Relaxed structures from a DFT study of F2 adsorbed on amorphous Al2O3 with 7.2 F per nm²

They can include metastable forms and reference structures, such as a clean host or a free molecule. Learned potentials proposed many of the starting structures, and made any amorphous part.

A slab (Al36F10H6O53), relaxed in r2SCAN+rVV10 with the first 52 atoms held:
105
Lattice="10.3634 0 0 -0.0736 10.699 0 0 0 28" pbc="T T F"
H 0.559 4.656 5
H 9.607 0.713 5.199
H 5.632 10.403 5.731
O 0.467 5.129 5.829
O 9.748 10.666 5.761
H 9.216 6.821 6.071
O 5.081 10.394 6.52
H 5.85 3.325 6.611
H 1.074 0.032 6.696
O 8.667 6.339 6.703
O 9.895 2.857 6.856
O 7.309 9.059 6.923
O 7.394 1.112 7.008
O 5.21 2.731 7.013
O 2.407 3.369 7.13
Al 9.449 4.684 7.081
Al 1.776 5.05 7.104
O 2.843 6.349 7.106
Al 8.641 10.293 7.097
O 1.708 0.529 7.281
Al 1.059 2.227 7.485
Al 5.694 1.061 7.626
O 7.882 4.029 7.639
O 9.609 8.793 7.656
Al 8.473 2.212 7.85
Al 5.698 9.097 7.78
Al 8.071 7.673 7.858
O 3.776 9.044 8.201
Al 3.864 3.176 8.336
O 0.419 4.942 8.326
O 9.387 0.712 8.424
Al 3.141 7.388 8.432
O 4.031 1.361 8.509
O 6.329 7.542 8.528
Al 2.936 10.63 8.5
O 5.972 10.427 8.972
Al 6.879 4.149 9.114
O 0.801 2.328 9.245
O 5.134 4.168 9.174
Al 10.305 8.272 9.16
O 1.593 7.613 9.329
O 9.011 7.104 9.36
O 7.605 2.534 9.503
O 2.728 4.054 9.619
Al 0.226 0.58 9.739
O 4.096 6.629 9.674
Al 0.954 4.024 9.782
O 1.936 10.629 9.955
O 7.274 5.504 10.122
Al 5.875 6.843 10.183
O 9.971 9.604 10.252
Al 4.009 4.947 10.604
Al 8.88 5.946 10.701
Al 5.891 10.092 10.684
O 10.067 4.611 10.885
Al 8.132 1.835 11.04
Al 1.98 7.239 11.043
O 9.812 1.268 11.224
O 6.34 8.376 11.21
O 7.017 0.555 11.472
O 2.478 5.629 11.528
O 5.213 5.706 11.649
O 0.297 7.429 11.657
Al 2.602 10.426 11.688
O 4.46 10.549 11.662
Al 10.07 9.137 11.904
O 2.761 8.525 11.981
O 8.05 3.243 12.097
O 2.308 1.425 12.333
O 5.234 2.491 12.308
O 8.608 5.896 12.524
O 0.898 10.179 12.585
Al 0.457 1.202 12.747
Al 9.564 4.266 12.698
Al 5.75 0.686 12.949
F 0.448 3.011 12.896
O 8.835 8.499 12.944
Al 7.048 8.49 12.963
Al 3.626 2.331 13.052
Al 6.656 3.149 13.204
Al 2.255 5.224 13.268
Al 5.108 5.953 13.382
Al 9.964 6.965 13.367
O 0.543 5.432 13.476
O 3.244 3.894 13.564
Al 2.744 8.148 13.726
O 6.596 9.993 13.689
O 6.476 7.043 13.787
O 3.452 6.529 13.859
O 9.527 1.188 14.028
O 6.165 4.642 14.004
F 4.278 1.04 14.064
O 6.832 1.672 14.084
Al 7.682 5.647 14.201
F 1.043 7.878 14.161
O 8.705 4.077 14.368
F 3.407 9.331 14.636
Al 7.938 0.393 14.672
F 8.963 6.703 14.865
Al 9.415 2.631 15.138
F 8.322 9.855 15.685
F 0.521 2.988 15.801
F 8.31 1.768 16.128
F 6.87 5.392 16.089
F 7.52 6.062 17.2

A slab (Al36F10H6O53), relaxed in r2SCAN+rVV10 with the first 52 atoms held:
105
Lattice="10.3634 0 0 -0.0736 10.699 0 0 0 28" pbc="T T F"
H 0.559 4.656 5
H 9.607 0.713 5.199
H 5.632 10.403 5.731
O 0.467 5.129 5.829
O 9.748 10.666 5.761
H 9.216 6.821 6.071
O 5.081 10.394 6.52
H 5.85 3.325 6.611
H 1.074 0.032 6.696
O 8.667 6.339 6.703
O 9.895 2.857 6.856
O 7.309 9.059 6.923
O 7.394 1.112 7.008
O 5.21 2.731 7.013
O 2.407 3.369 7.13
Al 9.449 4.684 7.081
Al 1.776 5.05 7.104
O 2.843 6.349 7.106
Al 8.641 10.293 7.097
O 1.708 0.529 7.281
Al 1.059 2.227 7.485
Al 5.694 1.061 7.626
O 7.882 4.029 7.639
O 9.609 8.793 7.656
Al 8.473 2.212 7.85
Al 5.698 9.097 7.78
Al 8.071 7.673 7.858
O 3.776 9.044 8.201
Al 3.864 3.176 8.336
O 0.419 4.942 8.326
O 9.387 0.712 8.424
Al 3.141 7.388 8.432
O 4.031 1.361 8.509
O 6.329 7.542 8.528
Al 2.936 10.63 8.5
O 5.972 10.427 8.972
Al 6.879 4.149 9.114
O 0.801 2.328 9.245
O 5.134 4.168 9.174
Al 10.305 8.272 9.16
O 1.593 7.613 9.329
O 9.011 7.104 9.36
O 7.605 2.534 9.503
O 2.728 4.054 9.619
Al 0.226 0.58 9.739
O 4.096 6.629 9.674
Al 0.954 4.024 9.782
O 1.936 10.629 9.955
O 7.274 5.504 10.122
Al 5.875 6.843 10.183
O 9.971 9.604 10.252
Al 4.009 4.947 10.604
Al 8.882 5.943 10.689
Al 5.891 10.093 10.684
O 10.063 4.605 10.878
Al 8.129 1.838 11.043
Al 1.98 7.236 11.046
O 9.811 1.27 11.224
O 6.342 8.377 11.21
O 7.017 0.556 11.473
O 2.474 5.625 11.531
O 5.214 5.703 11.65
O 0.295 7.428 11.655
Al 2.603 10.422 11.69
O 4.46 10.547 11.664
Al 10.068 9.134 11.904
O 2.758 8.523 11.987
O 8.047 3.244 12.103
O 2.309 1.42 12.337
O 5.235 2.488 12.317
O 8.609 5.897 12.505
O 0.894 10.178 12.584
Al 0.458 1.201 12.746
Al 9.57 4.261 12.687
F 0.454 3.012 12.889
O 8.834 8.494 12.947
Al 5.753 0.688 12.952
Al 7.045 8.492 12.963
Al 3.627 2.327 13.057
Al 6.649 3.155 13.217
Al 2.252 5.222 13.277
Al 5.106 5.932 13.388
Al 9.964 6.965 13.37
O 0.535 5.43 13.46
O 3.244 3.891 13.566
Al 2.744 8.14 13.734
O 6.6 9.995 13.692
O 6.474 7.039 13.782
O 3.454 6.524 13.855
O 9.534 1.197 14.031
O 6.18 4.647 14.025
F 4.279 1.034 14.068
O 6.836 1.673 14.09
Al 7.681 5.642 14.119
F 1.037 7.872 14.161
O 8.705 4.087 14.365
F 3.398 9.324 14.648
Al 7.944 0.399 14.674
F 8.93 6.681 14.861
Al 9.418 2.644 15.134
F 8.335 9.863 15.685
F 0.534 3.02 15.779
F 8.326 1.781 16.133
F 1.655 5.269 16.193
F 2.152 6.513 16.625

A slab (Al36F10H6O53), relaxed in r2SCAN+rVV10 with the first 52 atoms held:
105
Lattice="10.3634 0 0 -0.0736 10.699 0 0 0 28" pbc="T T F"
H 0.559 4.656 5
H 9.607 0.713 5.199
H 5.632 10.403 5.731
O 0.467 5.129 5.829
O 9.748 10.666 5.761
H 9.216 6.821 6.071
O 5.081 10.394 6.52
H 5.85 3.325 6.611
H 1.074 0.032 6.696
O 8.667 6.339 6.703
O 9.895 2.857 6.856
O 7.309 9.059 6.923
O 7.394 1.112 7.008
O 5.21 2.731 7.013
O 2.407 3.369 7.13
Al 9.449 4.684 7.081
Al 1.776 5.05 7.104
O 2.843 6.349 7.106
Al 8.641 10.293 7.097
O 1.708 0.529 7.281
Al 1.059 2.227 7.485
Al 5.694 1.061 7.626
O 7.882 4.029 7.639
O 9.609 8.793 7.656
Al 8.473 2.212 7.85
Al 5.698 9.097 7.78
Al 8.071 7.673 7.858
O 3.776 9.044 8.201
Al 3.864 3.176 8.336
O 0.419 4.942 8.326
O 9.387 0.712 8.424
Al 3.141 7.388 8.432
O 4.031 1.361 8.509
O 6.329 7.542 8.528
Al 2.936 10.63 8.5
O 5.972 10.427 8.972
Al 6.879 4.149 9.114
O 0.801 2.328 9.245
O 5.134 4.168 9.174
Al 10.305 8.272 9.16
O 1.593 7.613 9.329
O 9.011 7.104 9.36
O 7.605 2.534 9.503
O 2.728 4.054 9.619
Al 0.226 0.58 9.739
O 4.096 6.629 9.674
Al 0.954 4.024 9.782
O 1.936 10.629 9.955
O 7.274 5.504 10.122
Al 5.875 6.843 10.183
O 9.971 9.604 10.252
Al 4.009 4.947 10.604
Al 8.883 5.942 10.691
Al 5.89 10.093 10.684
O 10.067 4.607 10.883
Al 8.129 1.837 11.044
Al 1.98 7.241 11.045
O 9.81 1.27 11.222
O 6.34 8.376 11.21
O 7.016 0.556 11.473
O 2.473 5.629 11.526
O 5.211 5.704 11.651
O 0.298 7.428 11.66
Al 2.601 10.426 11.689
O 4.458 10.549 11.661
Al 10.066 9.135 11.905
O 2.76 8.526 11.986
O 8.046 3.244 12.103
O 2.305 1.424 12.332
O 5.235 2.489 12.311
O 8.612 5.894 12.508
O 0.893 10.178 12.585
Al 0.451 1.2 12.748
Al 9.569 4.259 12.694
Al 5.75 0.687 12.948
F 0.455 3.012 12.893
O 8.831 8.488 12.942
Al 3.625 2.331 13.047
Al 7.043 8.49 12.963
Al 6.648 3.155 13.216
Al 2.251 5.225 13.266
Al 5.101 5.928 13.39
Al 9.964 6.967 13.374
O 0.539 5.432 13.477
O 3.253 3.9 13.552
Al 2.745 8.146 13.732
O 6.594 9.992 13.689
O 6.47 7.037 13.782
O 3.447 6.525 13.862
O 9.518 1.196 14.021
O 6.177 4.645 14.027
F 4.271 1.039 14.06
O 6.829 1.673 14.091
Al 7.679 5.64 14.121
F 1.04 7.876 14.168
O 8.699 4.082 14.368
F 3.409 9.324 14.646
Al 7.927 0.387 14.69
F 8.925 6.681 14.863
Al 9.41 2.63 15.134
F 8.392 9.826 15.636
F 0.518 2.993 15.791
F 8.32 1.754 16.132
F 5.9 0.368 16.291
F 5.656 9.839 16.944

A slab (Al36F10H6O53), relaxed in r2SCAN+rVV10 with the first 52 atoms held:
105
Lattice="10.3634 0 0 -0.0736 10.699 0 0 0 28" pbc="T T F"
H 0.559 4.656 5
H 9.607 0.713 5.199
H 5.632 10.403 5.731
O 0.467 5.129 5.829
O 9.748 10.666 5.761
H 9.216 6.821 6.071
O 5.081 10.394 6.52
H 5.85 3.325 6.611
H 1.074 0.032 6.696
O 8.667 6.339 6.703
O 9.895 2.857 6.856
O 7.309 9.059 6.923
O 7.394 1.112 7.008
O 5.21 2.731 7.013
O 2.407 3.369 7.13
Al 9.449 4.684 7.081
Al 1.776 5.05 7.104
O 2.843 6.349 7.106
Al 8.641 10.293 7.097
O 1.708 0.529 7.281
Al 1.059 2.227 7.485
Al 5.694 1.061 7.626
O 7.882 4.029 7.639
O 9.609 8.793 7.656
Al 8.473 2.212 7.85
Al 5.698 9.097 7.78
Al 8.071 7.673 7.858
O 3.776 9.044 8.201
Al 3.864 3.176 8.336
O 0.419 4.942 8.326
O 9.387 0.712 8.424
Al 3.141 7.388 8.432
O 4.031 1.361 8.509
O 6.329 7.542 8.528
Al 2.936 10.63 8.5
O 5.972 10.427 8.972
Al 6.879 4.149 9.114
O 0.801 2.328 9.245
O 5.134 4.168 9.174
Al 10.305 8.272 9.16
O 1.593 7.613 9.329
O 9.011 7.104 9.36
O 7.605 2.534 9.503
O 2.728 4.054 9.619
Al 0.226 0.58 9.739
O 4.096 6.629 9.674
Al 0.954 4.024 9.782
O 1.936 10.629 9.955
O 7.274 5.504 10.122
Al 5.875 6.843 10.183
O 9.971 9.604 10.252
Al 4.009 4.947 10.604
Al 8.866 5.956 10.681
Al 5.853 10.155 10.689
O 10.071 4.663 10.869
Al 2.002 7.246 11.041
Al 8.137 1.846 11.061
O 9.796 1.22 11.236
O 6.34 8.452 11.212
O 6.899 0.676 11.504
O 4.164 3.258 11.525
O 2.472 5.622 11.578
O 5.217 5.843 11.646
O 0.336 7.465 11.694
Al 2.549 10.443 11.685
O 4.411 10.647 11.675
Al 10.078 9.181 11.912
O 2.805 8.518 11.99
O 8.028 3.291 12.053
O 2.19 1.439 12.222
O 5.216 2.771 12.53
O 8.613 5.942 12.515
Al 9.528 4.28 12.646
F 0.404 3.065 12.745
O 0.913 10.16 12.657
Al 0.431 1.204 12.889
Al 3.454 2.336 12.919
Al 7.066 8.582 12.944
Al 5.685 0.704 12.982
O 8.847 8.531 12.951
Al 2.194 5.29 13.284
Al 5.2 6.067 13.362
Al 9.979 7.006 13.366
Al 6.996 3.281 13.503
O 0.502 5.432 13.511
Al 2.798 8.129 13.728
O 6.539 10.047 13.69
O 9.215 1.23 13.819
F 2.873 3.763 13.814
O 6.526 7.152 13.808
O 3.477 6.446 13.877
F 4.124 1.101 13.971
O 6.191 4.767 14.078
O 6.619 1.733 14.159
Al 7.708 5.744 14.16
F 1.115 7.839 14.195
O 8.592 4.012 14.298
F 0.977 1.74 14.637
F 3.588 9.23 14.636
Al 7.84 0.461 14.69
F 8.984 6.709 14.887
Al 9.679 2.5 15.142
F 8.252 9.859 15.622
F 8.404 1.703 16.058
F 0.063 3.53 16.208

A slab (Al36F8H6O53), relaxed in r2SCAN+rVV10 with the first 52 atoms held:
103
Lattice="10.3634 0 0 -0.0736 10.699 0 0 0 28" pbc="T T F"
H 0.559 4.656 5
H 9.607 0.713 5.199
H 5.632 10.403 5.731
O 0.467 5.129 5.829
O 9.748 10.666 5.761
H 9.216 6.821 6.071
O 5.081 10.394 6.52
H 5.85 3.325 6.611
H 1.074 0.032 6.696
O 8.667 6.339 6.703
O 9.895 2.857 6.856
O 7.309 9.059 6.923
O 7.394 1.112 7.008
O 5.21 2.731 7.013
O 2.407 3.369 7.13
Al 9.449 4.684 7.081
Al 1.776 5.05 7.104
O 2.843 6.349 7.106
Al 8.641 10.293 7.097
O 1.708 0.529 7.281
Al 1.059 2.227 7.485
Al 5.694 1.061 7.626
O 7.882 4.029 7.639
O 9.609 8.793 7.656
Al 8.473 2.212 7.85
Al 5.698 9.097 7.78
Al 8.071 7.673 7.858
O 3.776 9.044 8.201
Al 3.864 3.176 8.336
O 0.419 4.942 8.326
O 9.387 0.712 8.424
Al 3.141 7.388 8.432
O 4.031 1.361 8.509
O 6.329 7.542 8.528
Al 2.936 10.63 8.5
O 5.972 10.427 8.972
Al 6.879 4.149 9.114
O 0.801 2.328 9.245
O 5.134 4.168 9.174
Al 10.305 8.272 9.16
O 1.593 7.613 9.329
O 9.011 7.104 9.36
O 7.605 2.534 9.503
O 2.728 4.054 9.619
Al 0.226 0.58 9.739
O 4.096 6.629 9.674
Al 0.954 4.024 9.782
O 1.936 10.629 9.955
O 7.274 5.504 10.122
Al 5.875 6.843 10.183
O 9.971 9.604 10.252
Al 4.009 4.947 10.604
Al 8.879 5.945 10.684
Al 5.833 10.155 10.689
O 10.069 4.614 10.891
Al 8.093 1.86 11.048
Al 1.995 7.223 11.047
O 9.756 1.246 11.229
O 6.327 8.455 11.206
O 4.226 3.16 11.446
O 6.892 0.673 11.492
O 2.482 5.622 11.561
O 5.231 5.828 11.64
O 0.299 7.418 11.668
Al 2.549 10.464 11.717
O 4.398 10.638 11.676
Al 10.056 9.116 11.895
O 2.755 8.523 11.996
O 8.062 3.276 12.09
O 2.15 1.449 12.353
O 5.263 2.751 12.453
O 8.611 5.918 12.524
O 0.854 10.153 12.616
Al 9.561 4.285 12.677
Al 0.36 1.161 12.767
Al 7.037 8.593 12.931
Al 5.623 0.767 12.961
Al 3.324 2.615 13.002
F 0.313 2.968 13.005
O 8.82 8.515 12.953
Al 2.278 5.03 13.279
Al 6.859 3.316 13.397
Al 5.14 6.07 13.355
Al 10.007 6.953 13.37
O 0.538 5.388 13.481
Al 2.757 8.074 13.721
O 6.526 10.075 13.674
O 6.487 7.165 13.793
F 4.121 1.242 13.948
O 3.455 6.434 13.879
O 9.409 1.163 14.053
O 6.699 1.748 14.095
O 6.157 4.787 14.068
Al 7.661 5.778 14.133
F 1.057 7.841 14.187
O 8.542 4.053 14.348
F 3.473 9.259 14.6
Al 7.805 0.431 14.692
F 8.97 6.69 14.882
Al 9.351 2.627 15.136
F 0.424 3.041 15.824
F 8.128 9.917 15.758
F 8.201 1.828 16.125
